Relaxed crystal structures

Co3MnSe2S6 (R-3), relaxed in r2SCAN:
{"group": "R-3", "cell": {"a": 8.157, "c": 9.966}, "sites": [["Mn", "3a", 0, 0, 0], ["Co", "9e", 0.5, 0, 0], ["Se", "6c", 0, 0, 0.3802], ["S", "18f", 0.2516, 0.9757, 0.8625]]}

Co2SeS3 (P212121), relaxed in r2SCAN:
{"group": "P2_12_12_1", "cell": {"a": 5.59, "b": 5.665, "c": 11.37}, "sites": [["Co", "4a", -0.0013, 0.1858, 0.3726], ["Co", "4a", 0.0078, 0.8245, 0.6325], ["Se", "4a", 0.1236, 0.8013, 0.4287], ["S", "4a", 0.8855, 0.5633, 0.3196], ["S", "4a", 0.1111, 0.4298, 0.6762], ["S", "4a", 0.8866, 0.2051, 0.5755]]}

Co3SeS5 (P21), relaxed in r2SCAN:
{"group": "P2_1", "cell": {"a": 8.701, "b": 5.566, "c": 5.623, "beta": 103.56}, "sites": [["Co", "2a", -0.0009, 0, 0.7489], ["Co", "2a", 0.3287, 0.9989, 0.3752], ["Co", "2a", 0.6767, 0.0088, 0.1374], ["Se", "2a", 0.4035, 0.1242, 0.017], ["S", "2a", 0.256, 0.8852, 0.7236], ["S", "2a", 0.738, 0.1119, 0.7668], ["S", "2a", 0.601, 0.8876, 0.4915], ["S", "2a", 0.0706, 0.1099, 0.1684], ["S", "2a", 0.9296, 0.8908, 0.3323]]}

Co3SeS5 (P21), relaxed in r2SCAN:
{"group": "P2_1", "cell": {"a": 5.598, "b": 5.589, "c": 16.774, "beta": 89.85}, "sites": [["Co", "2a", -0.0008, -0.0016, 0.2508], ["Co", "2a", 0.0093, 0.0016, 0.5822], ["Co", "2a", 0.0085, 0, 0.9155], ["Co", "2a", 0.502, 0.5002, 0.248], ["Co", "2a", 0.4996, 0.4915, 0.5826], ["Co", "2a", 0.4993, 0.4894, 0.912], ["Se", "2a", 0.3835, 0.3785, 0.0453], ["Se", "2a", 0.3833, 0.3832, 0.378], ["S", "2a", 0.3919, 0.3882, 0.7126], ["S", "2a", 0.6144, 0.6122, 0.1231], ["S", "2a", 0.6141, 0.6136, 0.4561], ["S", "2a", 0.6083, 0.605, 0.7853], ["S", "2a", 0.1084, 0.607, 0.2143], ["S", "2a", 0.1106, 0.6078, 0.547], ["S", "2a", 0.1103, 0.606, 0.8791], ["S", "2a", 0.8889, 0.3909, 0.2861], ["S", "2a", 0.8952, 0.3884, 0.6192], ["S", "2a", 0.891, 0.3874, 0.9512]]}
